Relaxed crystal structures

ThTiF8 (P4/nbm), relaxed in r2SCAN+rVV10:
{"group": "P4/nbm", "origin": 1, "cell": {"a": 5.542, "c": 9.311}, "sites": [["Th", "2a", 0, 0, 0], ["Ti", "2b", 0, 0, 0.5], ["F", "8m", 0.1777, 0.6777, 0.1224], ["F", "4g", 0, 0, 0.3102], ["F", "4f", 0.25, 0.25, 0.5]]}

ThTiF8 (Pm), relaxed in r2SCAN+rVV10:
{"group": "Pm", "cell": {"a": 6.288, "b": 3.745, "c": 6.585, "beta": 102.27}, "sites": [["Th", "1a", 0.5853, 0, 0.3829], ["Ti", "1a", 0.0169, 0, -0.0225], ["F", "1a", 0.2361, 0, 0.8518], ["F", "1a", 0.7762, 0, 0.1137], ["F", "1a", 0.1909, 0, 0.2455], ["F", "1a", 0.8043, 0, 0.7322], ["F", "1b", 0.9992, 0.5, -0.0177], ["F", "1b", 0.4618, 0.5, 0.548], ["F", "1b", 0.8255, 0.5, 0.4331], ["F", "1b", 0.4696, 0.5, 0.1651]]}

ThGeF8 (Pm), relaxed in r2SCAN+rVV10:
{"group": "Pm", "cell": {"a": 6.229, "b": 3.678, "c": 6.582, "beta": 103.92}, "sites": [["Th", "1a", 0.5853, 0, 0.3829], ["Ge", "1a", 0.0056, 0, 0.9856], ["F", "1a", 0.2231, 0, 0.8692], ["F", "1a", 0.7755, 0, 0.1041], ["F", "1a", 0.1795, 0, 0.2468], ["F", "1a", 0.8033, 0, 0.7404], ["F", "1b", 0.9895, 0.5, 0.9904], ["F", "1b", 0.4616, 0.5, 0.5471], ["F", "1b", 0.8316, 0.5, 0.4353], ["F", "1b", 0.4682, 0.5, 0.163]]}

ThGeF8 (Cm), relaxed in r2SCAN+rVV10:
{"group": "Cm", "cell": {"a": 12.893, "b": 7.286, "c": 6.571, "beta": 105.32}, "sites": [["Th", "4b", 0.1915, 0.2502, 0.5853], ["Ge", "4b", 0.488, 0.2522, -0.0152], ["F", "4b", 0.3982, 0.2889, 0.1305], ["F", "4b", 0.5828, 0.2151, 0.8339], ["F", "4b", 0.6025, 0.2636, 0.2098], ["F", "4b", 0.3863, 0.2368, 0.739], ["F", "2a", 0.482, 0, 0.0231], ["F", "2a", 1.004, 0, 0.9317], ["F", "2a", 0.2596, 0, 0.4397], ["F", "2a", 0.7597, 0, 0.4339], ["F", "2a", 0.2368, 0, 0.8203], ["F", "2a", 0.7465, 0, 0.8106], ["F", "2a", 0.0713, 0, 0.5162], ["F", "2a", 0.5729, 0, 0.4954]]}

MnThF8 (Amm2), relaxed in r2SCAN:
{"group": "Amm2", "cell": {"a": 3.664, "b": 7.86, "c": 10.815}, "sites": [["Mn", "2a", 0, 0, 0], ["Th", "2a", 0, 0, 0.3912], ["F", "2a", 0, 0, 0.1699], ["F", "2a", 0, 0, 0.8414], ["F", "2b", 0.5, 0, 0.0062], ["F", "2b", 0.5, 0, 0.5279], ["F", "4d", 0, 0.2289, 0.0054], ["F", "4e", 0.5, 0.1643, 0.3244]]}

ThSiF8 (Amm2), relaxed in r2SCAN+rVV10:
{"group": "Amm2", "cell": {"a": 3.582, "b": 7.66, "c": 10.386}, "sites": [["Th", "2a", 0, 0, 0], ["Si", "2a", 0, 0, 0.3957], ["F", "2a", 0, 0, 0.2341], ["F", "2a", 0, 0, 0.5493], ["F", "2b", 0.5, 0, 0.3885], ["F", "2b", 0.5, 0, 0.8566], ["F", "4d", 0, 0.2186, 0.3869], ["F", "4e", 0.5, 0.1686, 0.0728]]}

Th2GeSiF16 (Pm), relaxed in r2SCAN+rVV10:
{"group": "Pm", "cell": {"a": 6.338, "b": 7.255, "c": 6.557, "beta": 105.75}, "sites": [["Th", "1a", 0.5871, 0, 0.3836], ["Th", "1b", 0.5853, 0.5, 0.3829], ["Si", "1a", -0.0075, 0, 0.989], ["Ge", "1b", -0.0025, 0.5, 0.9889], ["F", "1a", 0.1746, 0, 0.8612], ["F", "1a", 0.8, 0, 0.123], ["F", "1a", 0.1819, 0, 0.2265], ["F", "1a", 0.785, 0, 0.7649], ["F", "1b", 0.1965, 0.5, 0.8584], ["F", "1b", 0.7876, 0.5, 0.1227], ["F", "1b", 0.187, 0.5, 0.2467], ["F", "1b", 0.7778, 0.5, 0.7519], ["F", "2c", 0.9836, 0.2426, 0.9949], ["F", "2c", 0.4544, 0.2481, 0.5382], ["F", "2c", 0.8315, 0.2499, 0.4555], ["F", "2c", 0.4771, 0.2496, 0.1542]]}

Na2ThF6 (P321), relaxed in r2SCAN+rVV10:
{"group": "P321", "cell": {"a": 5.896, "c": 3.823}, "sites": [["Th", "1a", 0, 0, 0], ["Na", "2d", "1/3", "2/3", 0.5817], ["F", "3e", 0.6145, 0, 0], ["F", "3f", 0.2545, 0, 0.5]]}

ThGeF8 (Cmcm), relaxed in r2SCAN+rVV10:
{"group": "Cmcm", "cell": {"a": 7.691, "b": 12.95, "c": 6.102}, "sites": [["Th", "4c", 0, 0.0961, 0.25], ["Ge", "4c", 0, 0.3137, 0.75], ["F", "8e", 0.1604, 0, 0], ["F", "8f", 0, 0.2025, 0.5556], ["F", "8f", 0, 0.3958, 0.5299], ["F", "8g", 0.2405, 0.3051, 0.75]]}

ThGeF8 (Cmcm), relaxed in r2SCAN+rVV10:
{"group": "Cmcm", "cell": {"a": 7.941, "b": 10.34, "c": 6.595}, "sites": [["Th", "4c", 0, 0.0991, 0.25], ["Ge", "4c", 0, 0.6897, 0.25], ["F", "4c", 0, 0.5248, 0.25], ["F", "4c", 0, 0.8642, 0.25], ["F", "8e", 0.1624, 0, 0], ["F", "8f", 0, 0.2887, 0.0251], ["F", "8g", 0.2296, 0.6997, 0.25]]}

ThGeF8 (P21/m), relaxed in r2SCAN+rVV10:
{"group": "P2_1/m", "cell": {"a": 6.027, "b": 6.713, "c": 6.737, "beta": 104.39}, "sites": [["Th", "2e", 0.1088, 0.25, 0.9118], ["Ge", "2e", 0.6991, 0.25, 0.3114], ["F", "2e", 0.4616, 0.25, 0.4088], ["F", "2e", 0.9562, 0.25, 0.2171], ["F", "2e", 0.8917, 0.25, 0.5658], ["F", "2e", 0.5154, 0.25, 0.0506], ["F", "4f", 0.7199, 0.5206, 0.2926], ["F", "4f", 0.1972, -0.0312, 0.1133]]}
